Relaxed structures: P6/mmm LaZn5(10-10) on Fm-3m GdSb(100)

6 cells of LaZn5(10-10) on 7 of GdSb(100), with [1-21-6] along [01-3]; the film is strained by +3.3% and −3.2% in the plane and +0.2% along its normal. The learned potential PET-MAD placed the film on the substrate, for up to three pairs of terminations. DFT then relaxed up to 6 Å on each side of the interface, with the rest of the substrate held and the rest of the film rigid, and the same atoms of each slab alone.

The interface (28 Gd, 18 La, 28 Sb and 90 Zn atoms), relaxed in r2SCAN+rVV10:
164
Lattice="4.4039 8.8078 0 -13.2117 4.4039 0 0 0 38.4" pbc="T T F"
Sb -0.003 0.007 6.97
Sb -8.81 4.411 6.97
Sb -4.406 4.411 6.97
Sb -0.002 4.411 6.97
Sb -8.81 8.815 6.97
Sb -4.406 8.815 6.97
Sb -0.002 8.815 6.97
Gd -6.61 2.21 7.213
Gd -2.206 2.21 7.213
Gd -11.014 6.614 7.213
Gd -6.61 6.614 7.213
Gd -2.206 6.614 7.213
Gd 2.198 6.614 7.213
Gd -6.61 11.018 7.213
Gd 0.002 0.006 10.121
Gd -8.806 4.41 10.121
Gd -4.402 4.41 10.121
Gd 0.002 4.41 10.121
Gd -8.806 8.814 10.121
Gd -4.402 8.814 10.121
Gd 0.002 8.814 10.121
Sb -6.607 2.209 10.2
Sb -2.203 2.208 10.2
Sb -11.01 6.612 10.2
Sb -6.606 6.612 10.2
Sb -2.203 6.612 10.2
Sb 2.201 6.612 10.2
Sb -6.607 11.016 10.2
Sb 0.001 0.034 13.224
Sb -8.81 4.379 13.224
Sb 0.004 4.404 13.162
Gd -6.619 6.592 13.214
Gd 2.217 6.633 13.218
Sb -4.412 8.821 13.194
Gd -6.595 2.201 13.315
Gd -2.216 2.212 13.31
Sb -4.405 4.401 13.275
Gd -10.981 6.605 13.294
Gd -2.208 6.614 13.308
Sb -8.809 8.813 13.252
Sb -0.002 8.822 13.275
Gd -6.634 11.019 13.298
Gd 0.112 4.433 16.055
Gd -4.547 8.793 16.119
Gd -0.064 0.085 16.235
Gd -8.747 4.336 16.232
Sb -6.652 6.597 16.247
Gd -4.419 4.506 16.341
Sb 2.241 6.602 16.268
Gd 0.031 8.711 16.339
Gd -8.81 8.799 16.31
Sb -10.966 6.568 16.595
Sb -2.195 6.606 16.578
Sb -6.678 11.071 16.598
Sb -2.182 2.327 16.688
Sb -2.205 10.899 16.716
Zn -6.716 9.783 19.141
Zn -0.934 0.995 19.173
Zn -7.742 3.403 19.151
La -0.936 4.449 19.203
Zn -10.644 7.779 19.18
La -3.289 8.742 19.222
La -4.338 2.195 19.309
La -10.955 4.406 19.275
Zn -3.991 5.446 19.337
La -7.175 6.535 19.316
La 2.941 6.676 19.315
Zn -0.25 7.765 19.34
Zn -8.713 8.812 20.655
Zn 0.765 2.293 20.756
Zn -5.007 10.925 20.751
Zn -5.814 4.352 20.862
Zn -2.113 6.589 20.913
Zn 1.569 8.853 20.866
Zn -1.738 2.213 21.51
Zn -9.83 6.599 21.499
Zn -7.611 11.005 21.487
Zn -2.506 10.99 21.518
Zn -8.397 4.381 21.629
Zn 1.908 4.418 21.551
Zn -4.691 6.602 21.575
Zn 0.457 6.599 21.568
Zn -6.141 8.789 21.565
Zn 4.161 8.819 21.637
Zn -3.215 4.38 21.664
Zn -1.026 8.816 21.672
Zn -10.926 4.399 22.342
Zn -0.648 4.409 22.3
Zn -7.269 6.586 22.343
Zn 3.037 6.614 22.345
Zn -3.588 8.789 22.312
Zn -4.322 2.193 22.398
La 0.823 2.191 23.915
Zn -2.469 3.298 23.943
La -5.802 4.408 23.933
Zn -9.109 5.513 23.945
Zn 1.166 5.507 23.929
Zn -5.402 7.688 23.936
La -8.726 8.8 23.863
La 1.566 8.79 23.936
Zn -1.766 9.902 23.945
La -5.062 11.005 23.912
Zn -8.34 12.094 23.943
La -2.118 6.601 23.973
Zn -4.319 2.196 25.533
Zn -10.925 4.398 25.533
Zn -0.649 4.398 25.533
Zn -7.255 6.6 25.533
Zn 3.021 6.6 25.533
Zn -3.585 8.802 25.533
Zn -1.751 2.192 26.295
Zn -8.357 4.394 26.295
Zn -3.218 4.395 26.3
Zn 1.919 4.394 26.295
Zn -9.824 6.597 26.3
Zn -4.687 6.596 26.295
Zn 0.452 6.597 26.3
Zn -6.154 8.799 26.3
Zn -1.017 8.798 26.295
Zn 4.122 8.799 26.3
Zn -7.623 11 26.295
Zn -2.484 11.001 26.3
Zn 0.819 2.194 27.02
Zn -5.787 4.396 27.02
Zn -2.117 6.598 27.02
Zn -8.723 8.8 27.02
Zn 1.553 8.8 27.02
Zn -5.053 11.002 27.02
Zn -1.019 1.09 28.598
La -4.317 2.194 28.592
Zn -7.625 3.292 28.598
La -10.923 4.396 28.592
La -0.648 4.396 28.592
Zn -3.955 5.494 28.598
La -7.253 6.598 28.592
La 3.022 6.598 28.592
Zn -10.561 7.696 28.598
Zn -0.285 7.696 28.598
La -3.584 8.8 28.592
Zn -6.891 9.898 28.598
Zn 0.812 2.19 30.569
Zn -5.794 4.392 30.569
Zn -2.124 6.594 30.569
Zn -8.729 8.796 30.569
Zn 1.546 8.796 30.569
Zn -5.06 10.998 30.569
Zn -1.783 2.235 30.793
Zn -3.199 4.347 30.798
Zn -8.389 4.436 30.793
Zn 1.887 4.436 30.793
Zn -9.805 6.549 30.798
Zn 0.471 6.549 30.798
Zn -4.719 6.638 30.793
Zn -6.135 8.751 30.798
Zn -1.049 8.84 30.793
Zn 4.141 8.751 30.798
Zn -7.655 11.042 30.793
Zn -2.465 10.953 30.798
Zn -4.326 2.189 31.558
Zn -10.932 4.391 31.558
Zn -0.656 4.391 31.558
Zn -7.262 6.593 31.558
Zn 3.014 6.593 31.558
Zn -3.592 8.795 31.558

The strained slab of P6/mmm LaZn5(10-10) alone (18 La and 90 Zn atoms), relaxed in r2SCAN+rVV10:
108
Lattice="4.4039 8.8078 0 -13.2117 4.4039 0 0 0 25.6" pbc="T T F"
Zn -1.018 1.096 6.726
La -4.321 2.197 6.666
Zn -7.624 3.298 6.726
La -10.927 4.399 6.666
La -0.651 4.399 6.666
Zn -3.954 5.5 6.726
La -7.257 6.601 6.666
La 3.019 6.601 6.666
Zn -10.56 7.702 6.726
Zn -0.284 7.702 6.726
La -3.587 8.803 6.666
Zn -6.89 9.904 6.726
Zn 0.817 2.197 8.187
Zn -5.789 4.399 8.187
Zn -2.119 6.601 8.187
Zn -8.725 8.803 8.187
Zn 1.551 8.803 8.187
Zn -5.055 11.005 8.187
Zn -1.766 2.217 8.988
Zn -8.372 4.419 8.988
Zn -3.204 4.377 8.987
Zn 1.904 4.419 8.988
Zn -9.809 6.579 8.987
Zn -4.702 6.621 8.988
Zn 0.466 6.579 8.987
Zn -6.139 8.781 8.987
Zn -1.032 8.823 8.988
Zn 4.136 8.781 8.987
Zn -7.638 11.025 8.988
Zn -2.47 10.983 8.987
Zn -4.32 2.196 9.748
Zn -10.925 4.398 9.748
Zn -0.65 4.398 9.748
Zn -7.256 6.6 9.748
Zn 3.02 6.6 9.748
Zn -3.586 8.802 9.748
La 0.818 2.196 11.296
Zn -2.483 3.297 11.325
La -5.788 4.398 11.296
Zn -9.089 5.499 11.325
Zn 1.187 5.499 11.325
La -2.118 6.6 11.296
Zn -5.419 7.701 11.325
La -8.724 8.802 11.296
La 1.552 8.802 11.296
Zn -1.749 9.903 11.325
La -5.054 11.004 11.296
Zn -8.355 12.105 11.325
Zn -4.317 2.198 12.897
Zn -10.923 4.4 12.897
Zn -0.647 4.4 12.897
Zn -7.253 6.602 12.897
Zn 3.023 6.602 12.897
Zn -3.583 8.804 12.897
Zn -1.749 2.194 13.658
Zn -8.355 4.396 13.658
Zn -3.216 4.397 13.663
Zn 1.921 4.396 13.658
Zn -9.822 6.599 13.663
Zn -4.685 6.598 13.658
Zn 0.454 6.599 13.663
Zn -6.152 8.801 13.663
Zn -1.015 8.8 13.658
Zn 4.124 8.801 13.663
Zn -7.621 11.002 13.658
Zn -2.482 11.003 13.663
Zn 0.821 2.196 14.383
Zn -5.785 4.397 14.383
Zn -2.115 6.599 14.383
Zn -8.721 8.801 14.383
Zn 1.555 8.801 14.383
Zn -5.051 11.003 14.383
Zn -1.017 1.092 15.961
La -4.316 2.196 15.956
Zn -7.623 3.293 15.961
La -10.921 4.397 15.956
La -0.646 4.397 15.956
Zn -3.953 5.495 15.961
La -7.252 6.6 15.956
La 3.024 6.6 15.956
Zn -10.559 7.697 15.961
Zn -0.283 7.697 15.961
La -3.582 8.801 15.956
Zn -6.889 9.899 15.961
Zn 0.814 2.191 17.933
Zn -5.792 4.393 17.933
Zn -2.122 6.595 17.933
Zn -8.728 8.797 17.933
Zn 1.548 8.797 17.933
Zn -5.058 10.999 17.933
Zn -1.781 2.236 18.157
Zn -3.197 4.349 18.162
Zn -8.387 4.438 18.157
Zn 1.889 4.438 18.157
Zn -9.803 6.551 18.162
Zn -4.717 6.64 18.157
Zn 0.473 6.551 18.162
Zn -6.133 8.753 18.162
Zn -1.047 8.842 18.157
Zn 4.143 8.753 18.162
Zn -7.653 11.044 18.157
Zn -2.463 10.955 18.162
Zn -4.324 2.191 18.922
Zn -10.93 4.393 18.922
Zn -0.655 4.393 18.922
Zn -7.26 6.595 18.922
Zn 3.015 6.595 18.922
Zn -3.59 8.797 18.922

The interface (28 Gd, 18 La, 28 Sb and 90 Zn atoms), relaxed in r2SCAN+rVV10:
164
Lattice="4.4039 8.8078 0 -13.2117 4.4039 0 0 0 38.4" pbc="T T F"
Sb -0.003 0.007 7.257
Sb -8.81 4.411 7.257
Sb -4.406 4.411 7.257
Sb -0.002 4.411 7.257
Sb -8.81 8.815 7.257
Sb -4.406 8.815 7.257
Sb -0.002 8.815 7.257
Gd -6.61 2.21 7.5
Gd -2.206 2.21 7.5
Gd -11.014 6.614 7.5
Gd -6.61 6.614 7.5
Gd -2.206 6.614 7.5
Gd 2.198 6.614 7.5
Gd -6.61 11.018 7.5
Gd 0.002 0.006 10.408
Gd -8.806 4.41 10.408
Gd -4.402 4.41 10.408
Gd 0.002 4.41 10.408
Gd -8.806 8.814 10.408
Gd -4.402 8.814 10.408
Gd 0.002 8.814 10.408
Sb -6.607 2.209 10.486
Sb -2.203 2.208 10.486
Sb -11.01 6.612 10.486
Sb -6.606 6.612 10.486
Sb -2.203 6.612 10.486
Sb 2.201 6.612 10.486
Sb -6.607 11.016 10.486
Sb -8.803 4.408 13.516
Sb -4.396 4.381 13.549
Sb -0.012 4.408 13.512
Gd -6.58 6.595 13.513
Gd -2.224 6.612 13.51
Sb -8.791 8.799 13.509
Sb -0.001 8.801 13.514
Gd -2.205 2.185 13.556
Gd -11.024 6.613 13.568
Gd 2.22 6.594 13.569
Sb -4.408 8.826 13.55
Gd -6.599 11.023 13.555
Gd -2.2 11.008 13.58
Sb -8.806 13.209 13.594
Gd -0.079 4.442 16.53
Gd -8.727 4.506 16.535
Gd -8.722 8.749 16.525
Gd -0.074 8.685 16.529
Sb -6.52 6.612 16.561
Sb -2.28 6.581 16.554
Sb -2.236 2.132 16.69
Gd -4.382 4.343 16.653
Gd -4.415 8.854 16.656
Sb -6.567 11.058 16.687
Gd -8.806 13.201 16.727
Sb 2.212 6.517 16.754
Sb -11.014 6.673 16.75
Sb -2.196 11 16.913
Zn 0.629 2.894 18.933
Zn -6.29 5.528 18.94
Zn -2.517 7.634 18.941
Zn -9.435 10.266 18.938
Zn -3.178 1.061 18.979
Zn -5.622 12.103 18.978
Zn -7.399 3.311 19.515
Zn -2.097 3.273 19.547
Zn -10.172 7.765 19.549
Zn -1.403 9.851 19.514
Zn 1.367 5.395 19.554
Zn -6.704 9.893 19.557
Zn -8.784 5.395 19.706
Zn -3.716 5.504 19.725
Zn -5.089 7.657 19.721
Zn -0.018 7.765 19.701
Zn -0.722 1.048 19.81
Zn -8.079 12.113 19.808
Zn -7.647 7.622 20.05
Zn -4.71 3.266 20.059
Zn -1.158 5.54 20.055
Zn -4.09 9.893 20.055
Zn -11.333 5.456 20.221
Zn 2.531 7.706 20.219
Zn -2.198 10.983 21.787
La 0.357 3.304 21.9
Zn -2.932 4.405 21.935
La -6.224 5.467 21.945
Zn -9.495 6.531 21.896
Zn 0.693 6.63 21.896
La -2.579 7.693 21.946
Zn -5.873 8.757 21.935
La -9.161 9.855 21.901
La -3.284 1.115 21.967
La -5.517 12.044 21.968
Zn -8.806 13.188 22.042
Zn -4.787 3.271 23.519
Zn -11.367 5.507 23.503
Zn -1.102 5.484 23.515
Zn -7.7 7.677 23.515
Zn 2.565 7.654 23.503
Zn -4.015 9.89 23.52
Zn -0.731 1.077 24.276
Zn -7.337 3.279 24.276
Zn -2.2 3.277 24.271
Zn -8.806 5.479 24.271
Zn -3.667 5.481 24.276
Zn 1.47 5.479 24.271
Zn -10.273 7.683 24.276
Zn -5.136 7.681 24.271
Zn 0.003 7.683 24.276
Zn -6.603 9.885 24.276
Zn -1.466 9.883 24.271
Zn -8.072 12.085 24.271
Zn 0.37 3.281 25.039
Zn -6.236 5.483 25.039
Zn -2.566 7.685 25.039
Zn -9.172 9.887 25.039
Zn 1.103 9.887 25.039
Zn -5.502 12.089 25.039
Zn -1.466 2.172 26.576
La -4.77 3.281 26.585
Zn -8.072 4.374 26.576
La -11.376 5.483 26.585
La -1.1 5.483 26.585
Zn -4.402 6.576 26.576
La -7.706 7.685 26.585
La 2.57 7.685 26.585
Zn -11.008 8.778 26.576
Zn -0.732 8.778 26.576
La -4.036 9.887 26.585
Zn -7.338 10.98 26.576
Zn 0.365 3.279 28.149
Zn -6.241 5.481 28.149
Zn -2.571 7.683 28.149
Zn -9.177 9.885 28.149
Zn 1.099 9.885 28.149
Zn -5.507 12.087 28.149
Zn -0.753 1.097 28.894
Zn -7.359 3.299 28.894
Zn -2.186 3.254 28.899
Zn -8.792 5.456 28.899
Zn -3.689 5.501 28.894
Zn 1.484 5.456 28.899
Zn -10.295 7.703 28.894
Zn -5.122 7.658 28.899
Zn -0.019 7.703 28.894
Zn -6.625 9.905 28.894
Zn -1.452 9.86 28.899
Zn -8.058 12.061 28.899
Zn -4.771 3.278 29.669
Zn -11.377 5.48 29.669
Zn -1.101 5.48 29.669
Zn -7.707 7.682 29.669
Zn 2.569 7.682 29.669
Zn -4.037 9.884 29.669
Zn -2.935 4.381 31.12
Zn -9.541 6.583 31.12
Zn 0.735 6.583 31.12
Zn -5.871 8.785 31.12
Zn -2.201 10.987 31.12
Zn -8.807 13.189 31.12
La 0.366 3.279 31.246
La -6.24 5.481 31.246
La -2.57 7.683 31.246
La -9.176 9.885 31.246
La 1.1 9.885 31.246
La -5.506 12.087 31.246

The strained slab of P6/mmm LaZn5(10-10) alone (18 La and 90 Zn atoms), relaxed in r2SCAN+rVV10:
108
Lattice="4.4039 8.8078 0 -13.2117 4.4039 0 0 0 25.6" pbc="T T F"
Zn 0.37 3.274 6.628
Zn -6.236 5.476 6.628
Zn -2.566 7.678 6.628
Zn -9.172 9.88 6.627
Zn 1.103 9.88 6.627
Zn -5.502 12.082 6.628
Zn -4.768 3.274 7.111
Zn -11.374 5.476 7.112
Zn -1.098 5.476 7.111
Zn -7.704 7.678 7.11
Zn 2.572 7.678 7.107
Zn -4.034 9.88 7.116
Zn -0.728 1.079 7.36
Zn -7.333 3.281 7.36
Zn -2.203 3.268 7.36
Zn -8.808 5.47 7.36
Zn -3.664 5.483 7.36
Zn 1.467 5.47 7.36
Zn -10.269 7.685 7.36
Zn -5.138 7.671 7.36
Zn 0.007 7.685 7.36
Zn -6.6 9.887 7.36
Zn -1.468 9.873 7.36
Zn -8.075 12.076 7.36
La 0.372 3.275 9.595
Zn -2.932 4.377 9.606
La -6.234 5.477 9.596
Zn -9.537 6.579 9.606
Zn 0.738 6.579 9.606
La -2.564 7.678 9.595
Zn -5.867 8.781 9.605
La -9.17 9.881 9.595
La 1.106 9.88 9.595
Zn -2.198 10.982 9.605
La -5.5 12.083 9.595
Zn -8.803 13.185 9.606
Zn -4.765 3.275 11.198
Zn -11.371 5.478 11.199
Zn -1.095 5.477 11.199
Zn -7.701 7.68 11.198
Zn 2.574 7.679 11.198
Zn -4.031 9.881 11.199
Zn -0.728 1.074 11.949
Zn -7.334 3.276 11.949
Zn -2.197 3.275 11.944
Zn -8.803 5.477 11.944
Zn -3.664 5.478 11.949
Zn 1.473 5.477 11.944
Zn -10.27 7.68 11.949
Zn -5.133 7.679 11.944
Zn 0.006 7.68 11.949
Zn -6.6 9.882 11.949
Zn -1.463 9.881 11.944
Zn -8.069 12.083 11.944
Zn 0.373 3.279 12.713
Zn -6.233 5.481 12.713
Zn -2.563 7.683 12.713
Zn -9.169 9.885 12.713
Zn 1.107 9.885 12.713
Zn -5.499 12.087 12.713
Zn -1.463 2.17 14.25
Zn -8.069 4.372 14.25
Zn -4.399 6.574 14.25
Zn -11.005 8.776 14.25
Zn -0.729 8.776 14.25
Zn -7.335 10.977 14.25
La -4.767 3.279 14.259
La -11.373 5.481 14.259
La -1.097 5.481 14.259
La -7.703 7.683 14.259
La 2.573 7.683 14.259
La -4.033 9.884 14.259
Zn 0.368 3.277 15.823
Zn -6.238 5.479 15.823
Zn -2.568 7.681 15.823
Zn -9.174 9.882 15.823
Zn 1.102 9.882 15.823
Zn -5.504 12.084 15.823
Zn -0.75 1.095 16.568
Zn -7.355 3.297 16.568
Zn -2.183 3.251 16.573
Zn -8.789 5.453 16.573
Zn -3.686 5.499 16.568
Zn 1.487 5.453 16.573
Zn -10.291 7.701 16.568
Zn -5.119 7.655 16.573
Zn -0.016 7.701 16.568
Zn -6.621 9.903 16.568
Zn -1.449 9.857 16.573
Zn -8.055 12.059 16.573
Zn -4.768 3.276 17.343
Zn -11.374 5.478 17.343
Zn -1.098 5.478 17.343
Zn -7.704 7.68 17.343
Zn 2.572 7.68 17.343
Zn -4.034 9.882 17.343
Zn -2.932 4.378 18.794
Zn -9.538 6.58 18.794
Zn 0.738 6.58 18.794
Zn -5.868 8.782 18.794
Zn -2.198 10.984 18.794
Zn -8.804 13.186 18.794
La 0.369 3.276 18.92
La -6.237 5.479 18.92
La -2.567 7.68 18.92
La -9.173 9.882 18.92
La 1.103 9.882 18.92
La -5.503 12.084 18.92

The interface (28 Gd, 18 La, 28 Sb and 90 Zn atoms), relaxed in r2SCAN+rVV10:
164
Lattice="4.4039 8.8078 0 -13.2117 4.4039 0 0 0 38.4" pbc="T T F"
Sb -0.003 0.007 7.101
Sb -8.81 4.411 7.101
Sb -4.406 4.411 7.101
Sb -0.002 4.411 7.101
Sb -8.81 8.815 7.101
Sb -4.406 8.815 7.101
Sb -0.002 8.815 7.101
Gd -6.61 2.21 7.345
Gd -2.206 2.21 7.345
Gd -11.014 6.614 7.345
Gd -6.61 6.614 7.345
Gd -2.206 6.614 7.345
Gd 2.198 6.614 7.345
Gd -6.61 11.018 7.345
Gd 0.002 0.006 10.252
Sb -6.607 2.209 10.331
Sb -2.203 2.208 10.331
Gd -8.806 4.41 10.252
Gd -4.402 4.41 10.252
Gd 0.002 4.41 10.252
Sb -11.01 6.612 10.331
Sb -6.606 6.612 10.331
Sb -2.203 6.612 10.331
Sb 2.201 6.612 10.331
Gd -8.806 8.814 10.252
Gd -4.402 8.814 10.252
Gd 0.002 8.814 10.252
Sb -6.607 11.016 10.331
Gd -11.006 6.607 13.283
Sb -4.408 8.826 13.313
Sb 0.013 8.798 13.31
Gd -6.587 2.237 13.381
Sb -8.783 4.404 13.392
Sb -4.402 4.412 13.423
Sb -0.016 4.416 13.394
Gd -2.212 6.582 13.393
Gd 2.213 6.591 13.41
Sb -8.785 8.817 13.373
Sb 4.388 8.807 13.361
Gd -6.611 11.029 13.408
Gd -2.205 2.227 13.455
Gd -6.593 6.598 13.46
Sb -10.993 6.619 16.172
Gd 0.04 8.764 16.266
Gd -4.413 8.867 16.271
Gd -8.661 8.827 16.437
Gd 4.283 8.804 16.407
Gd -8.749 4.439 16.469
Gd -0.044 4.384 16.473
Sb -2.268 6.726 16.544
Sb -2.119 10.895 16.501
Gd -4.406 4.4 16.567
Sb 2.231 6.471 16.63
Sb -6.61 11.155 16.623
Sb -2.23 2.207 16.713
Sb -6.55 6.614 16.76
Zn -12.227 6.181 18.448
Zn -9.762 7.013 18.475
Zn -6.518 3.445 18.71
Zn -2.331 5.269 18.71
Zn 1.26 7.866 18.744
Zn -5.743 9.661 18.729
Zn -4.427 4.35 19.935
La 2.531 5.292 19.912
La -4.024 7.609 19.949
La -7.006 12.234 19.9
La -1.184 2.98 20.05
Zn -0.576 6.419 20.006
Zn -7.669 8.882 20.042
La -0.471 9.89 19.963
Zn -3.872 11.059 19.983
La -7.677 5.696 20.088
Zn 3.174 8.624 20.087
Zn -11.025 6.551 20.466
Zn -6.302 3.282 21.618
Zn -2.559 5.41 21.608
Zn 1.113 7.598 21.582
Zn -5.59 9.916 21.572
Zn 0.35 0.986 21.759
Zn -9.21 7.722 21.763
Zn -2.964 9.834 22.25
Zn -3.708 3.212 22.271
Zn -8.844 3.285 22.346
Zn -5.152 5.485 22.278
Zn -1.511 7.666 22.253
Zn -2.283 1.011 22.379
Zn -0.026 5.413 22.369
Zn 3.642 7.615 22.41
Zn -6.584 7.691 22.365
Zn -8.107 9.897 22.388
Zn 1.375 3.257 22.508
Zn -10.24 5.442 22.512
Zn 2.535 5.446 23.104
Zn -4.041 7.66 23.105
Zn -0.427 9.844 23.107
Zn -6.996 12.059 23.099
Zn -1.178 3.231 23.157
Zn -7.688 5.469 23.172
La 0.336 1.045 24.747
Zn -2.966 2.144 24.746
La -6.27 3.247 24.747
Zn -9.571 4.346 24.746
Zn 0.704 4.346 24.746
La -2.6 5.449 24.747
Zn -5.901 6.548 24.746
La -9.206 7.651 24.747
La 1.069 7.651 24.747
Zn -2.232 8.75 24.746
La -5.536 9.853 24.747
Zn -8.837 10.952 24.746
Zn -1.13 3.249 26.328
Zn -7.736 5.451 26.328
Zn 2.539 5.451 26.328
Zn -4.066 7.653 26.328
Zn -0.396 9.855 26.328
Zn -7.002 12.057 26.328
Zn -2.24 1.052 27.046
Zn -3.695 3.241 27.046
Zn -8.846 3.254 27.046
Zn 1.43 3.254 27.046
Zn -10.301 5.442 27.046
Zn -0.025 5.443 27.046
Zn -5.176 5.456 27.046
Zn -6.631 7.645 27.046
Zn 3.645 7.644 27.046
Zn -1.506 7.658 27.046
Zn -2.961 9.846 27.046
Zn -8.112 9.86 27.046
Zn 0.336 1.045 27.816
Zn -6.27 3.247 27.816
Zn -2.6 5.449 27.816
Zn -9.206 7.651 27.816
Zn 1.07 7.651 27.816
Zn -5.536 9.853 27.816
Zn -4.437 4.348 29.281
Zn -11.043 6.549 29.281
Zn -0.767 6.549 29.281
Zn -7.373 8.751 29.281
Zn 2.903 8.751 29.281
Zn -3.703 10.953 29.281
La -1.128 3.249 29.466
La -7.734 5.451 29.466
La 2.541 5.451 29.466
La -4.064 7.652 29.466
La -0.395 9.854 29.466
La -7 12.056 29.466
Zn 0.337 1.044 31.185
Zn -6.269 3.246 31.185
Zn -2.599 5.448 31.185
Zn -9.205 7.65 31.185
Zn 1.071 7.65 31.185
Zn -5.535 9.852 31.185
Zn -2.236 1.108 31.482
Zn -3.699 3.188 31.484
Zn -8.841 3.31 31.482
Zn 1.434 3.31 31.482
Zn -10.305 5.39 31.484
Zn -0.029 5.39 31.484
Zn -5.171 5.512 31.482
Zn -6.635 7.592 31.484
Zn 3.64 7.592 31.484
Zn -1.502 7.714 31.482
Zn -2.965 9.794 31.484
Zn -8.107 9.916 31.482

The strained slab of P6/mmm LaZn5(10-10) alone (18 La and 90 Zn atoms), relaxed in r2SCAN+rVV10:
108
Lattice="4.4039 8.8078 0 -13.2117 4.4039 0 0 0 25.92" pbc="T T F"
Zn 0.328 1.032 6.436
Zn -6.279 3.233 6.438
Zn -2.608 5.438 6.435
Zn -9.214 7.64 6.434
Zn 1.062 7.639 6.435
Zn -5.545 9.841 6.435
La -1.12 3.248 7.969
Zn -4.439 4.35 7.953
La -7.726 5.45 7.969
La 2.549 5.452 7.97
Zn -11.045 6.551 7.954
Zn -0.77 6.552 7.954
La -4.057 7.654 7.97
Zn -7.376 8.754 7.954
Zn 2.9 8.754 7.953
La -0.385 9.854 7.969
Zn -3.707 10.956 7.953
La -6.991 12.056 7.97
Zn 0.34 1.044 9.552
Zn -6.266 3.246 9.552
Zn -2.595 5.447 9.551
Zn -9.201 7.649 9.552
Zn 1.075 7.649 9.552
Zn -5.531 9.851 9.553
Zn -2.238 1.056 10.263
Zn -3.685 3.238 10.261
Zn -8.844 3.258 10.263
Zn 1.432 3.259 10.263
Zn -10.291 5.44 10.261
Zn -0.015 5.44 10.261
Zn -5.174 5.46 10.262
Zn -6.621 7.642 10.261
Zn 3.655 7.643 10.261
Zn -1.504 7.662 10.262
Zn -2.951 9.845 10.261
Zn -8.11 9.864 10.262
Zn -1.127 3.249 11.039
Zn -7.733 5.451 11.039
Zn 2.543 5.452 11.039
Zn -4.063 7.654 11.039
Zn -0.393 9.855 11.039
Zn -6.998 12.057 11.04
La 0.341 1.048 12.638
Zn -2.96 2.147 12.637
La -6.265 3.25 12.638
Zn -9.566 4.349 12.637
Zn 0.71 4.349 12.637
La -2.595 5.452 12.638
Zn -5.896 6.551 12.637
La -9.2 7.654 12.638
La 1.075 7.654 12.638
Zn -2.226 8.753 12.637
La -5.531 9.855 12.638
Zn -8.832 10.955 12.637
Zn -1.125 3.252 14.219
Zn -7.73 5.454 14.219
Zn 2.545 5.454 14.219
Zn -4.061 7.656 14.219
Zn -0.391 9.858 14.219
Zn -6.996 12.06 14.219
Zn -2.235 1.055 14.937
Zn -3.689 3.243 14.937
Zn -8.84 3.257 14.937
Zn 1.435 3.257 14.937
Zn -10.295 5.445 14.937
Zn -0.019 5.445 14.937
Zn -5.17 5.459 14.937
Zn -6.625 7.647 14.937
Zn 3.651 7.647 14.937
Zn -1.5 7.661 14.937
Zn -2.955 9.849 14.937
Zn -8.106 9.863 14.937
Zn 0.342 1.048 15.707
Zn -6.264 3.25 15.707
Zn -2.594 5.452 15.707
Zn -9.2 7.654 15.707
Zn 1.076 7.654 15.707
Zn -5.53 9.856 15.707
Zn -4.431 4.35 17.172
Zn -11.037 6.552 17.172
Zn -0.761 6.552 17.172
Zn -7.367 8.754 17.172
Zn 2.909 8.754 17.172
Zn -3.697 10.956 17.172
La -1.123 3.251 17.357
La -7.729 5.453 17.357
La 2.547 5.453 17.357
La -4.059 7.655 17.357
La -0.389 9.857 17.357
La -6.995 12.059 17.357
Zn 0.343 1.047 19.076
Zn -6.263 3.249 19.076
Zn -2.593 5.451 19.076
Zn -9.199 7.653 19.076
Zn 1.077 7.653 19.076
Zn -5.529 9.855 19.076
Zn -2.23 1.111 19.373
Zn -3.693 3.191 19.375
Zn -8.836 3.313 19.373
Zn 1.44 3.313 19.373
Zn -10.299 5.393 19.375
Zn -0.024 5.393 19.375
Zn -5.166 5.515 19.373
Zn -6.63 7.595 19.375
Zn 3.646 7.595 19.375
Zn -1.496 7.717 19.373
Zn -2.96 9.797 19.375
Zn -8.102 9.919 19.373
